Relaxed point defects in GeO2 (Pbcn)

Each is one defect in a periodic cell, named by the atoms that it adds and removes. Nearby atoms may have rearranged, and its site needn't be the most stable one. Unless it was free, the lattice is the bulk crystal's, which may come from another functional.

O in place of one Ge atom (Ge31O65, charge +2, atomic moments summing to 1.7 μB), loosely relaxed in r2SCAN:
96
Lattice="8.6462 5.3183 0 8.6462 -5.3183 0 0 5.3183 -9.6083" pbc="T T T"
Ge 8.657 -0.013 -9.555
Ge 4.314 5.323 -9.602
O 9.715 1.374 -8.925
O 5.633 4.035 -8.767
O 9.873 4.111 -8.842
O 14.193 4.081 -8.813
O 5.252 6.739 -8.808
O 9.599 6.728 -8.812
O 13.988 6.738 -8.801
O 9.878 9.369 -8.821
O 3.192 2.822 -8.014
O 11.729 2.835 -7.978
O 3.342 5.469 -8.005
O 7.644 5.498 -7.999
O 12.037 5.516 -8.026
O 7.463 8.11 -8.004
O 7.71 0.086 -7.937
O 7.764 2.913 -7.934
O 8.706 2.171 -7.323
Ge 10.842 4.385 -7.28
Ge 4.364 1.633 -7.208
Ge 12.928 1.632 -7.215
Ge 2.163 4.241 -7.221
Ge 15.13 4.232 -7.196
Ge 8.647 6.937 -7.207
Ge 6.453 4.393 -7.133
O 9.526 2.901 -6.565
O 9.577 0.079 -6.454
O 5.57 2.828 -6.442
O 14.095 2.829 -6.397
O 5.273 5.529 -6.371
O 9.645 5.49 -6.418
O 14.004 5.505 -6.381
O 9.831 8.11 -6.41
O 7.411 -1.266 -5.586
O 3.398 1.414 -5.614
O 11.948 1.424 -5.616
O 11.665 4.039 -5.642
O 3.1 4.079 -5.601
O 7.415 4.094 -5.574
O 7.691 6.726 -5.602
O 7.652 1.432 -5.393
Ge 8.653 -0.061 -4.835
Ge 4.329 0.012 -4.794
Ge 12.914 0.019 -4.783
Ge 2.159 2.645 -4.808
Ge 15.112 2.637 -4.8
Ge 6.407 2.701 -4.757
Ge 8.653 5.326 -4.804
Ge 10.87 2.655 -4.701
O 9.589 -1.448 -4.01
O 9.863 1.218 -4.046
O 14.164 1.225 -4.008
O 5.487 1.254 -3.963
O 5.235 3.914 -4.006
O 9.58 3.852 -4.049
O 13.884 3.887 -4.021
O 9.868 6.534 -4.02
O 3.305 -0.199 -3.217
O 7.644 -0.203 -3.198
O 11.946 -0.187 -3.191
O 3.158 2.468 -3.212
O 7.482 2.478 -3.213
O 11.824 2.458 -3.166
O 16.116 2.463 -3.202
O 7.661 5.123 -3.208
Ge 8.638 -1.635 -2.41
Ge 2.151 1.031 -2.407
Ge 6.486 1.013 -2.402
Ge 10.789 1.011 -2.38
Ge 15.144 1.01 -2.418
Ge 4.308 3.68 -2.396
Ge 8.663 3.704 -2.386
Ge 12.966 3.716 -2.398
O 9.818 -2.827 -1.629
O 5.329 -0.195 -1.577
O 9.628 -0.188 -1.599
O 13.977 -0.189 -1.616
O 5.503 2.482 -1.608
O 9.818 2.469 -1.606
O 14.11 2.464 -1.635
O 9.65 5.131 -1.596
O 7.422 -4.1 -0.77
O 7.711 -1.46 -0.765
O 3.404 -1.434 -0.777
O 12.042 -1.421 -0.786
O 3.123 1.241 -0.813
O 7.427 1.225 -0.798
O 11.767 1.223 -0.79
O 7.71 3.888 -0.789
Ge 6.433 -2.666 -0.101
Ge 10.817 -2.633 -0.04
Ge 8.635 0.015 -0.009
Ge 13.014 0.01 -0.023
Ge 10.822 2.641 0
Ge 6.493 2.655 -0.004

O in place of one Ge atom (Ge31O65, charge -2), loosely relaxed in r2SCAN:
96
Lattice="8.6462 5.3183 0 8.6462 -5.3183 0 0 5.3183 -9.6083" pbc="T T T"
Ge 10.729 2.59 -9.585
Ge 12.951 5.287 -9.598
Ge 10.798 7.98 -9.599
Ge 8.622 0.091 -9.455
O 5.428 4.115 -8.865
O 9.649 1.405 -8.849
O 14.125 4.029 -8.815
O 9.845 4.076 -8.81
O 9.595 6.713 -8.817
O 13.873 6.721 -8.837
O 5.251 6.754 -8.828
O 9.858 9.366 -8.795
O 7.381 2.947 -8.178
O 7.577 0.133 -7.999
O 3.167 2.814 -8.006
O 11.772 2.82 -7.983
O 3.317 5.493 -8.012
O 7.625 5.51 -8.028
O 11.956 5.471 -7.997
O 7.469 8.104 -8.015
Ge 6.474 4.23 -7.283
Ge 4.341 1.597 -7.216
Ge 12.959 1.6 -7.211
Ge 2.158 4.267 -7.2
Ge 10.793 4.257 -7.221
Ge 15.161 4.276 -7.244
Ge 8.641 6.911 -7.218
O 8.525 2.076 -6.628
O 5.505 2.799 -6.395
O 14.133 2.821 -6.411
O 9.623 5.445 -6.408
O 5.323 5.466 -6.421
O 13.967 5.467 -6.408
O 9.833 8.075 -6.403
O 9.759 0.062 -6.336
O 9.822 2.8 -6.26
O 7.427 -1.244 -5.602
O 3.38 1.381 -5.611
O 12.051 1.411 -5.574
O 3.183 4.003 -5.604
O 11.733 4.047 -5.6
O 7.396 4.115 -5.598
O 7.706 6.729 -5.6
O 7.841 1.526 -5.511
Ge 8.757 -0.072 -4.895
Ge 2.182 2.625 -4.815
Ge 15.133 2.648 -4.823
Ge 6.47 2.728 -4.775
Ge 4.324 5.294 -4.814
Ge 8.64 5.296 -4.8
Ge 12.981 5.303 -4.822
Ge 10.84 2.633 -4.726
O 9.625 -1.468 -4.005
O 5.586 1.231 -4.047
O 9.883 1.22 -3.975
O 14.186 1.223 -4.016
O 5.267 3.905 -3.978
O 9.593 3.895 -3.966
O 13.909 3.888 -4.022
O 9.865 6.53 -4.022
O 7.69 -0.157 -3.267
O 3.324 -0.178 -3.229
O 11.962 -0.187 -3.201
O 3.179 2.453 -3.221
O 7.484 2.518 -3.186
O 11.828 2.473 -3.169
O 16.114 2.491 -3.223
O 7.64 5.15 -3.201
Ge 8.64 -1.608 -2.428
Ge 2.136 1.028 -2.399
Ge 6.52 1.039 -2.427
Ge 10.802 1.027 -2.373
Ge 15.123 1.04 -2.398
Ge 4.293 3.687 -2.381
Ge 12.97 3.725 -2.402
Ge 8.648 3.743 -2.343
O 9.808 -2.818 -1.647
O 5.321 -0.154 -1.637
O 9.644 -0.179 -1.596
O 13.945 -0.18 -1.598
O 5.489 2.484 -1.618
O 9.806 2.485 -1.588
O 14.103 2.489 -1.623
O 9.633 5.159 -1.575
O 7.662 -1.377 -0.877
O 7.404 -4.06 -0.818
O 3.344 -1.407 -0.824
O 11.987 -1.442 -0.786
O 7.434 1.24 -0.811
O 11.747 1.229 -0.783
O 3.145 1.259 -0.848
O 7.691 3.92 -0.766
Ge 6.445 -2.645 -0.029
Ge 4.289 0.024 -0.019
Ge 8.626 -0.029 0.001
Ge 6.484 2.666 -0.014

O in place of one Ge atom (Ge31O65, charge -4), loosely relaxed in r2SCAN:
96
Lattice="8.6462 5.3183 0 8.6462 -5.3183 0 0 5.3183 -9.6083" pbc="T T T"
Ge 10.741 2.596 -9.575
Ge 6.504 2.66 -9.582
Ge 12.953 5.284 -9.592
Ge 8.65 0.083 -9.473
O 9.668 1.397 -8.868
O 5.474 4.109 -8.868
O 14.147 4.037 -8.819
O 9.89 4.101 -8.837
O 5.288 6.738 -8.844
O 9.607 6.733 -8.833
O 13.88 6.725 -8.841
O 9.876 9.362 -8.822
O 7.583 0.114 -8.055
O 11.859 2.839 -8.056
O 7.417 2.896 -8.088
O 3.338 5.488 -8.052
O 3.178 2.82 -8.027
O 7.655 5.505 -8.034
O 11.94 5.49 -8.016
O 7.484 8.099 -8.031
Ge 6.508 4.218 -7.265
Ge 4.345 1.602 -7.218
Ge 12.967 1.607 -7.238
Ge 10.811 4.224 -7.184
Ge 2.176 4.282 -7.226
Ge 15.2 4.291 -7.216
Ge 8.656 6.918 -7.219
O 9.776 0.104 -6.411
O 14.131 2.808 -6.427
O 5.418 2.862 -6.398
O 9.915 2.897 -6.391
O 13.918 5.434 -6.447
O 5.303 5.484 -6.448
O 9.658 5.503 -6.41
O 9.858 8.095 -6.42
O 7.823 2.11 -5.686
O 7.494 -1.43 -5.644
O 7.423 0.755 -5.567
O 3.393 1.408 -5.608
O 12.053 1.42 -5.603
O 3.165 4.032 -5.602
O 11.824 4.113 -5.564
O 7.294 4.299 -5.565
O 7.736 6.741 -5.601
Ge 8.812 -0.115 -4.939
Ge 10.774 2.664 -4.865
Ge 4.364 0.004 -4.811
Ge 2.197 2.625 -4.827
Ge 15.13 2.619 -4.836
Ge 6.456 2.782 -4.774
Ge 4.319 5.318 -4.838
Ge 8.652 5.309 -4.824
O 9.645 -1.473 -4.003
O 9.855 1.236 -4.029
O 14.183 1.228 -4.012
O 5.519 1.292 -3.995
O 5.254 3.938 -3.971
O 9.579 3.915 -3.985
O 13.958 3.902 -4.009
O 9.881 6.538 -4.021
O 3.343 -0.163 -3.21
O 7.681 -0.208 -3.207
O 11.965 -0.162 -3.217
O 3.178 2.478 -3.219
O 7.472 2.526 -3.15
O 11.801 2.497 -3.231
O 16.13 2.474 -3.219
O 7.65 5.168 -3.19
Ge 8.636 -1.605 -2.42
Ge 2.155 1.037 -2.401
Ge 6.54 1.028 -2.439
Ge 10.798 1.062 -2.43
Ge 15.135 1.055 -2.389
Ge 4.301 3.701 -2.383
Ge 8.645 3.747 -2.365
Ge 12.975 3.705 -2.424
O 9.819 -2.811 -1.649
O 5.336 -0.164 -1.637
O 9.661 -0.16 -1.615
O 13.953 -0.167 -1.598
O 5.489 2.493 -1.609
O 9.815 2.497 -1.609
O 14.128 2.496 -1.61
O 9.65 5.159 -1.588
O 3.164 1.263 -0.855
O 7.427 -4.058 -0.815
O 3.364 -1.413 -0.835
O 7.702 -1.399 -0.834
O 11.992 -1.425 -0.807
O 7.445 1.235 -0.81
O 11.757 1.24 -0.818
O 7.708 3.92 -0.78
Ge 4.327 0.018 -0.037
Ge 8.661 -0.024 0.001
Ge 6.497 2.672 -0.02
Ge 10.815 2.657 -0.01

O in place of one Ge atom (Ge31O65, charge +1, atomic moments summing to 0.9 μB), loosely relaxed in r2SCAN:
96
Lattice="8.6462 5.3183 0 8.6462 -5.3183 0 0 5.3183 -9.6083" pbc="T T T"
Ge 6.499 7.981 -9.607
Ge 8.686 0.015 -9.546
O 9.69 1.398 -8.911
O 5.634 4.034 -8.773
O 9.87 4.106 -8.845
O 14.188 4.077 -8.807
O 5.256 6.737 -8.804
O 9.599 6.727 -8.813
O 13.982 6.732 -8.801
O 9.888 9.364 -8.825
O 3.195 2.822 -8.015
O 11.735 2.832 -7.98
O 3.345 5.469 -8.012
O 7.645 5.489 -7.997
O 12.012 5.52 -8.037
O 7.46 8.104 -7.997
O 7.712 0.074 -7.948
O 7.742 2.912 -7.898
Ge 10.834 4.369 -7.282
Ge 4.364 1.628 -7.203
Ge 12.929 1.628 -7.211
O 8.644 2.149 -7.206
Ge 2.16 4.244 -7.224
Ge 15.133 4.244 -7.189
Ge 8.647 6.931 -7.207
Ge 6.459 4.367 -7.134
O 9.579 0.074 -6.467
O 9.537 2.909 -6.525
O 5.556 2.832 -6.432
O 14.098 2.821 -6.398
O 5.28 5.519 -6.378
O 9.646 5.488 -6.417
O 13.947 5.469 -6.401
O 9.834 8.104 -6.416
O 7.406 -1.273 -5.589
O 3.391 1.418 -5.61
O 11.958 1.413 -5.612
O 11.656 4.032 -5.642
O 3.104 4.077 -5.606
O 7.422 4.105 -5.569
O 7.696 6.725 -5.601
O 7.604 1.397 -5.5
Ge 8.61 0.013 -4.867
Ge 4.33 0.015 -4.798
Ge 12.936 -0.004 -4.785
Ge 15.116 2.637 -4.804
Ge 2.149 2.661 -4.805
Ge 6.496 2.655 -4.772
Ge 8.656 5.325 -4.799
Ge 10.856 2.65 -4.709
O 9.574 -1.416 -4.037
O 5.509 1.245 -3.972
O 9.873 1.224 -4.034
O 14.17 1.222 -4.009
O 5.259 3.889 -4.014
O 9.578 3.859 -4.034
O 13.883 3.885 -4.026
O 9.866 6.542 -4.022
O 3.31 -0.193 -3.222
O 7.639 -0.184 -3.205
O 11.96 -0.19 -3.193
O 3.159 2.474 -3.217
O 7.477 2.498 -3.159
O 11.827 2.466 -3.171
O 16.114 2.471 -3.203
O 7.665 5.137 -3.201
Ge 8.642 -1.616 -2.434
Ge 2.152 1.035 -2.412
Ge 6.495 1.036 -2.394
Ge 10.795 1.014 -2.389
Ge 15.144 1.015 -2.415
Ge 4.323 3.676 -2.402
Ge 8.652 3.704 -2.372
Ge 12.971 3.719 -2.403
O 9.816 -2.82 -1.646
O 5.338 -0.192 -1.583
O 9.629 -0.182 -1.603
O 13.98 -0.189 -1.611
O 5.489 2.475 -1.587
O 9.825 2.472 -1.602
O 14.114 2.468 -1.632
O 9.657 5.134 -1.601
O 7.423 -4.094 -0.771
O 7.715 -1.456 -0.773
O 3.41 -1.433 -0.781
O 12.033 -1.429 -0.79
O 3.138 1.245 -0.833
O 7.428 1.225 -0.783
O 11.771 1.223 -0.797
O 7.72 3.903 -0.767
Ge 6.441 -2.67 -0.093
Ge 10.796 -2.664 -0.033
Ge 4.318 0.014 -0.006
Ge 8.637 0.009 -0.006
Ge 13.003 -0.003 -0.02
Ge 10.825 2.638 -0.002

O in place of one Ge atom (Ge31O65, charge -1, atomic moments summing to 0.9 μB), loosely relaxed in r2SCAN:
96
Lattice="8.6462 5.3183 0 8.6462 -5.3183 0 0 5.3183 -9.6083" pbc="T T T"
Ge 10.736 2.592 -9.592
Ge 10.801 7.98 -9.605
Ge 8.633 0.079 -9.47
O 9.646 1.408 -8.841
O 14.128 4.036 -8.815
O 5.469 4.1 -8.846
O 9.849 4.086 -8.819
O 9.597 6.721 -8.814
O 13.898 6.726 -8.825
O 5.25 6.755 -8.826
O 9.863 9.368 -8.796
O 7.437 2.974 -8.117
O 7.59 0.138 -7.997
O 3.176 2.815 -8.011
O 11.744 2.818 -7.967
O 3.329 5.488 -8.012
O 7.621 5.52 -8.026
O 11.971 5.492 -8.012
O 7.469 8.114 -8.014
Ge 6.466 4.271 -7.25
Ge 10.81 4.301 -7.257
Ge 4.346 1.603 -7.212
Ge 12.956 1.612 -7.211
Ge 2.176 4.255 -7.213
Ge 15.159 4.28 -7.243
Ge 8.638 6.923 -7.218
O 8.657 1.893 -6.703
O 5.507 2.812 -6.4
O 14.126 2.826 -6.411
O 9.621 5.445 -6.416
O 5.312 5.485 -6.404
O 13.955 5.463 -6.409
O 9.833 8.086 -6.403
O 9.754 0.05 -6.318
O 9.675 2.817 -6.265
O 7.424 -1.241 -5.599
O 3.377 1.383 -5.614
O 12.018 1.421 -5.585
O 7.82 1.49 -5.582
O 3.169 4.017 -5.603
O 11.686 4.038 -5.618
O 7.41 4.101 -5.602
O 7.704 6.731 -5.601
Ge 8.731 -0.084 -4.856
Ge 12.953 -0.007 -4.803
Ge 2.179 2.628 -4.811
Ge 15.126 2.649 -4.822
Ge 6.453 2.742 -4.775
Ge 8.641 5.306 -4.796
Ge 12.972 5.302 -4.822
Ge 10.825 2.635 -4.723
O 5.595 1.23 -4.061
O 9.62 -1.469 -3.998
O 9.866 1.221 -3.981
O 14.176 1.231 -4.013
O 5.256 3.914 -3.982
O 9.593 3.897 -3.974
O 13.898 3.885 -4.028
O 9.866 6.531 -4.021
O 7.679 -0.165 -3.251
O 3.326 -0.183 -3.231
O 11.953 -0.187 -3.199
O 3.18 2.452 -3.221
O 7.49 2.509 -3.213
O 11.821 2.471 -3.172
O 16.113 2.49 -3.22
O 7.638 5.15 -3.203
Ge 8.639 -1.62 -2.413
Ge 2.142 1.024 -2.399
Ge 6.511 1.045 -2.427
Ge 10.797 1.026 -2.373
Ge 15.123 1.046 -2.396
Ge 4.29 3.687 -2.38
Ge 12.976 3.716 -2.4
Ge 8.646 3.741 -2.349
O 9.81 -2.824 -1.643
O 5.325 -0.158 -1.633
O 9.636 -0.179 -1.596
O 13.948 -0.177 -1.602
O 5.494 2.487 -1.623
O 9.806 2.485 -1.591
O 14.116 2.489 -1.609
O 9.636 5.154 -1.576
O 7.415 -4.063 -0.809
O 3.36 -1.41 -0.815
O 7.67 -1.393 -0.843
O 11.993 -1.443 -0.782
O 7.433 1.244 -0.814
O 11.75 1.231 -0.786
O 3.145 1.253 -0.843
O 7.693 3.919 -0.77
Ge 6.47 -2.663 -0.004
Ge 4.304 0.02 -0.018
Ge 8.627 -0.012 -0.001
Ge 12.964 -0.023 -0.002
Ge 6.485 2.669 -0.014

O in place of one Ge atom (Ge31O65, charge -3, atomic moments summing to 0.9 μB), loosely relaxed in r2SCAN:
96
Lattice="8.6462 5.3183 0 8.6462 -5.3183 0 0 5.3183 -9.6083" pbc="T T T"
Ge 10.736 2.589 -9.571
Ge 6.512 2.65 -9.56
Ge 12.945 5.289 -9.595
Ge 8.646 0.078 -9.458
O 9.658 1.396 -8.854
O 5.484 4.102 -8.864
O 14.142 4.029 -8.834
O 9.884 4.1 -8.837
O 5.292 6.733 -8.849
O 9.606 6.734 -8.833
O 13.885 6.723 -8.834
O 9.873 9.36 -8.816
O 11.854 2.835 -8.055
O 3.345 5.482 -8.054
O 7.574 0.108 -8.015
O 3.181 2.817 -8.025
O 7.421 2.89 -8.036
O 7.652 5.51 -8.037
O 11.946 5.484 -8.012
O 7.482 8.093 -8.039
Ge 6.497 4.251 -7.266
Ge 4.342 1.591 -7.22
Ge 12.963 1.605 -7.245
Ge 10.801 4.223 -7.189
Ge 15.167 4.246 -7.241
Ge 2.188 4.275 -7.228
Ge 8.66 6.92 -7.218
O 9.772 0.099 -6.416
O 14.134 2.806 -6.426
O 5.434 2.853 -6.391
O 9.906 2.895 -6.389
O 13.943 5.439 -6.439
O 5.303 5.488 -6.44
O 9.651 5.501 -6.409
O 9.857 8.099 -6.412
O 7.86 2.092 -5.667
O 7.486 -1.391 -5.641
O 7.47 0.816 -5.586
O 3.401 1.402 -5.611
O 12.046 1.427 -5.612
O 3.167 4.035 -5.599
O 11.822 4.108 -5.577
O 7.299 4.276 -5.557
O 7.73 6.745 -5.601
Ge 8.86 -0.173 -4.933
Ge 10.78 2.67 -4.865
Ge 4.358 -0.01 -4.818
Ge 12.946 0.025 -4.827
Ge 2.213 2.611 -4.828
Ge 15.136 2.627 -4.829
Ge 6.389 2.833 -4.764
Ge 8.655 5.321 -4.816
O 9.664 -1.5 -3.986
O 9.848 1.229 -4.043
O 14.182 1.238 -4.008
O 5.547 1.285 -4.033
O 9.576 3.916 -3.99
O 13.961 3.902 -4.011
O 5.23 3.967 -3.958
O 9.888 6.534 -4.019
O 7.695 -0.194 -3.255
O 3.35 -0.165 -3.213
O 11.948 -0.156 -3.213
O 3.19 2.468 -3.219
O 7.472 2.534 -3.213
O 11.796 2.496 -3.234
O 16.131 2.48 -3.213
O 7.645 5.175 -3.189
Ge 6.537 1.033 -2.455
Ge 8.637 -1.612 -2.41
Ge 2.158 1.032 -2.396
Ge 10.788 1.068 -2.43
Ge 15.128 1.059 -2.379
Ge 4.281 3.707 -2.37
Ge 12.977 3.7 -2.424
Ge 8.647 3.761 -2.367
O 9.821 -2.816 -1.644
O 5.346 -0.164 -1.647
O 9.647 -0.159 -1.621
O 13.944 -0.164 -1.596
O 5.499 2.497 -1.632
O 9.805 2.499 -1.615
O 14.131 2.497 -1.6
O 9.65 5.161 -1.582
O 3.165 1.261 -0.851
O 7.424 -4.065 -0.796
O 3.368 -1.413 -0.835
O 7.697 -1.402 -0.824
O 11.984 -1.425 -0.8
O 7.453 1.239 -0.834
O 11.749 1.242 -0.818
O 7.704 3.92 -0.782
Ge 4.332 0.015 -0.044
Ge 8.663 -0.02 -0.002
Ge 6.496 2.664 -0.035
Ge 10.813 2.66 -0.012

O in place of one Ge atom (Ge31O65, charge +3, atomic moments summing to 0.9 μB), loosely relaxed in r2SCAN:
96
Lattice="8.6462 5.3183 0 8.6462 -5.3183 0 0 5.3183 -9.6083" pbc="T T T"
Ge 6.52 8.015 -9.594
O 9.728 1.382 -8.903
O 9.946 9.356 -8.896
O 5.636 4.052 -8.768
O 9.872 4.113 -8.839
O 14.278 4.153 -8.775
O 9.596 6.743 -8.821
O 14.025 6.727 -8.783
O 5.255 6.769 -8.795
O 3.233 2.776 -8.067
O 11.736 2.845 -7.975
O 3.343 5.47 -8.038
O 7.637 5.519 -7.993
O 12.04 5.527 -8.041
O 7.47 8.165 -7.96
O 7.762 2.923 -7.881
O 8.132 -0.112 -7.649
Ge 2.274 4.153 -7.332
Ge 10.847 4.402 -7.287
Ge 4.391 1.62 -7.199
Ge 12.902 1.621 -7.216
O 8.646 2.193 -7.2
Ge 8.647 6.934 -7.207
Ge 15.019 4.153 -7.082
Ge 6.445 4.404 -7.126
O 9.16 -0.111 -6.769
O 1.177 2.848 -6.453
O 9.536 2.927 -6.523
O 5.559 2.845 -6.44
O 5.252 5.528 -6.373
O 9.656 5.52 -6.42
O 13.951 5.471 -6.377
O 14.061 2.776 -6.347
O 11.914 1.409 -5.632
O 3.393 1.452 -5.62
O 7.421 4.114 -5.575
O 11.658 4.052 -5.646
O 3.014 4.152 -5.639
O 7.699 6.742 -5.593
O 7.348 -1.281 -5.517
O 7.566 1.383 -5.508
Ge 4.308 0.028 -4.779
Ge 12.922 0.016 -4.784
Ge 2.127 2.695 -4.819
Ge 6.475 2.671 -4.771
Ge 8.657 5.339 -4.799
Ge 8.457 0.04 -4.708
Ge 15.106 2.606 -4.741
Ge 10.857 2.661 -4.716
O 9.848 1.196 -4.089
O 9.572 3.853 -4.061
O 9.519 -1.396 -4.047
O 14.163 1.206 -3.981
O 5.498 1.253 -3.963
O 5.235 3.895 -4.031
O 13.871 3.877 -4.013
O 9.87 6.567 -4.039
O 3.311 -0.193 -3.225
O 11.947 -0.199 -3.206
O 11.815 2.448 -3.185
O 16.124 2.446 -3.165
O 3.152 2.506 -3.238
O 7.466 2.486 -3.168
O 7.67 5.127 -3.197
O 7.581 -0.2 -3.117
Ge 8.644 -1.644 -2.395
Ge 10.782 0.992 -2.419
Ge 15.156 0.993 -2.387
Ge 2.193 1.062 -2.446
Ge 6.455 1.064 -2.36
Ge 4.323 3.691 -2.403
Ge 8.65 3.676 -2.409
Ge 12.969 3.701 -2.404
O 9.714 5.118 -1.687
O 9.827 -2.834 -1.637
O 5.337 -0.193 -1.582
O 9.623 -0.192 -1.608
O 13.991 -0.198 -1.599
O 9.815 2.446 -1.64
O 14.123 2.45 -1.622
O 5.495 2.507 -1.567
O 3.423 -1.442 -0.793
O 12.056 -1.424 -0.776
O 7.423 1.249 -0.766
O 11.776 1.206 -0.825
O 3.15 1.252 -0.844
O 7.774 3.924 -0.758
O 7.444 -4.12 -0.717
O 7.721 -1.465 -0.742
Ge 6.434 -2.657 -0.092
Ge 0.191 0.041 -0.097
Ge 10.833 2.607 -0.065
Ge 10.816 -2.65 -0.033
Ge 4.338 0.027 -0.029
Ge 8.638 0.023 -0.005
Ge 13.014 0.015 -0.022

Ge in place of one O atom (Ge33O63, charge +2), loosely relaxed in r2SCAN:
96
Lattice="8.6462 5.3183 0 8.6462 -5.3183 0 0 5.3183 -9.6083" pbc="T T T"
Ge 6.508 2.639 -9.604
Ge 4.315 5.308 -9.606
O 9.602 1.401 -8.832
O 5.539 4.075 -8.829
O 9.872 4.073 -8.838
O 14.184 4.065 -8.814
O 5.29 6.716 -8.84
O 9.593 6.735 -8.833
O 13.941 6.723 -8.826
O 9.87 9.377 -8.832
O 7.701 0.129 -7.995
O 3.176 2.815 -8.047
O 7.476 2.839 -8.034
O 11.833 2.825 -8.011
O 3.324 5.474 -8.009
O 7.654 5.485 -8.027
O 11.99 5.496 -8.023
O 7.458 8.129 -7.999
Ge 8.581 1.622 -7.271
Ge 13.031 1.59 -7.267
Ge 2.189 4.196 -7.25
Ge 4.346 1.628 -7.241
Ge 6.495 4.275 -7.234
Ge 10.799 4.299 -7.246
Ge 15.128 4.262 -7.228
Ge 8.652 6.922 -7.231
O 9.806 2.771 -6.539
O 5.416 0.233 -6.439
O 9.756 0.22 -6.372
O 5.511 2.848 -6.419
O 14.074 2.826 -6.375
O 5.332 5.496 -6.413
O 9.626 5.481 -6.406
O 9.808 8.147 -6.42
O 11.865 4.329 -5.716
O 7.418 -1.26 -5.62
O 7.727 1.401 -5.61
O 3.443 1.498 -5.606
O 3.1 4.073 -5.611
O 7.444 4.084 -5.622
O 7.676 6.755 -5.624
Ge 10.929 1.573 -5.519
Ge 4.457 0.105 -4.856
Ge 8.568 -0.061 -4.767
Ge 2.16 2.643 -4.807
Ge 15.119 2.647 -4.801
Ge 6.527 2.663 -4.827
Ge 4.388 5.225 -4.811
Ge 8.578 5.367 -4.809
Ge 11.152 3.439 -4.296
O 9.547 -1.492 -4.023
O 9.872 1.063 -4.013
O 14.144 1.237 -4.027
O 5.572 1.26 -3.994
O 5.294 3.854 -4.001
O 13.902 3.903 -4.017
O 9.48 3.958 -3.987
O 9.867 6.532 -4.027
O 11.897 5.014 -3.289
O 7.601 -0.218 -3.191
O 11.977 -0.222 -3.213
O 3.173 2.432 -3.207
O 7.516 2.463 -3.221
O 16.107 2.456 -3.211
O 7.594 5.141 -3.205
O 11.961 2.447 -2.977
Ge 8.635 -1.654 -2.395
Ge 2.129 1.046 -2.4
Ge 10.813 0.984 -2.387
Ge 15.117 1.021 -2.39
Ge 6.521 1.062 -2.389
Ge 4.326 3.67 -2.392
Ge 8.591 3.703 -2.375
Ge 13.114 3.702 -2.308
O 9.819 2.481 -1.653
O 9.804 -2.851 -1.602
O 9.63 -0.201 -1.613
O 13.956 -0.185 -1.601
O 5.311 -0.129 -1.614
O 5.512 2.485 -1.601
O 14.187 2.465 -1.564
O 9.64 5.126 -1.615
O 7.449 -4.105 -0.792
O 3.395 -1.417 -0.79
O 7.694 -1.429 -0.8
O 12.026 -1.446 -0.796
O 3.109 1.216 -0.814
O 7.452 1.242 -0.799
O 11.737 1.198 -0.781
O 7.697 3.892 -0.779
Ge 10.812 -2.676 -0.009
Ge 0.021 -0.007 -0.012
Ge 8.652 -0.012 -0.013
Ge 12.97 -0.014 -0.003
Ge 10.808 2.64 -0.041
Ge 6.494 2.654 -0.001

Ge in place of one O atom (Ge33O63, charge +4), loosely relaxed in r2SCAN:
96
Lattice="8.6462 5.3183 0 8.6462 -5.3183 0 0 5.3183 -9.6083" pbc="T T T"
Ge 6.503 2.629 -9.596
Ge 10.798 2.65 -9.597
O 5.294 6.696 -8.853
O 9.881 9.367 -8.855
O 9.597 1.401 -8.806
O 14.17 4.042 -8.812
O 5.518 4.065 -8.828
O 9.845 4.052 -8.802
O 9.599 6.719 -8.847
O 13.933 6.707 -8.825
O 3.184 2.794 -8.076
O 7.694 0.129 -8
O 7.465 2.849 -8.021
O 11.818 2.813 -7.989
O 3.321 5.482 -8.002
O 7.641 5.484 -8.019
O 11.975 5.471 -8.005
O 7.466 8.121 -8.004
Ge 8.551 1.629 -7.275
Ge 13.058 1.622 -7.302
Ge 2.21 4.154 -7.282
Ge 4.337 1.613 -7.246
Ge 15.138 4.247 -7.246
Ge 6.464 4.279 -7.237
Ge 10.789 4.274 -7.224
Ge 8.66 6.912 -7.245
O 14.04 5.517 -6.455
O 9.732 0.166 -6.4
O 9.849 2.713 -6.423
O 5.483 2.845 -6.411
O 14.069 2.827 -6.374
O 9.627 5.45 -6.387
O 5.279 5.52 -6.389
O 9.829 8.128 -6.425
O 7.41 -1.266 -5.625
O 3.42 1.431 -5.608
O 7.717 1.389 -5.619
Ge 10.924 1.389 -5.647
O 3.103 4.1 -5.604
O 7.402 4.095 -5.625
O 11.833 4.134 -5.626
O 7.667 6.761 -5.644
Ge 4.505 0.091 -4.874
Ge 8.541 -0.071 -4.769
Ge 2.156 2.636 -4.809
Ge 6.523 2.646 -4.833
Ge 15.116 2.637 -4.807
Ge 4.445 5.177 -4.77
Ge 8.529 5.383 -4.822
O 9.913 1.15 -4.101
Ge 11.088 3.754 -4.08
O 9.555 -1.468 -4.023
O 14.135 1.228 -4.022
O 5.572 1.253 -3.995
O 5.305 3.819 -3.971
O 9.39 3.876 -4.046
O 13.923 3.919 -4.006
O 9.856 6.509 -4.026
O 3.273 -0.201 -3.243
O 7.609 -0.204 -3.192
O 11.989 -0.202 -3.234
O 7.503 2.448 -3.224
O 3.146 2.453 -3.204
O 11.919 2.482 -3.194
O 16.097 2.452 -3.214
O 7.587 5.128 -3.213
Ge 8.615 -1.645 -2.399
Ge 10.791 0.974 -2.427
Ge 15.121 1.004 -2.381
Ge 2.083 1.107 -2.366
Ge 6.512 1.059 -2.38
Ge 4.314 3.657 -2.366
Ge 8.537 3.687 -2.357
Ge 13.162 3.675 -2.314
O 9.837 2.494 -1.707
O 9.774 -2.832 -1.577
O 9.625 -0.198 -1.625
O 13.955 -0.206 -1.598
O 5.314 -0.145 -1.611
O 14.167 2.423 -1.565
O 5.497 2.468 -1.594
O 9.628 5.119 -1.638
O 7.448 -4.107 -0.79
O 3.391 -1.436 -0.843
O 7.675 -1.43 -0.802
O 12.002 -1.442 -0.788
O 3.088 1.222 -0.8
O 7.459 1.245 -0.803
O 11.753 1.214 -0.844
O 7.686 3.892 -0.766
Ge 10.804 2.622 -0.069
Ge 0.024 -0.009 -0.01
Ge 4.295 -0.023 -0.012
Ge 8.637 -0.021 -0.012
Ge 12.963 -0.022 -0.002
Ge 6.492 2.645 -0.004
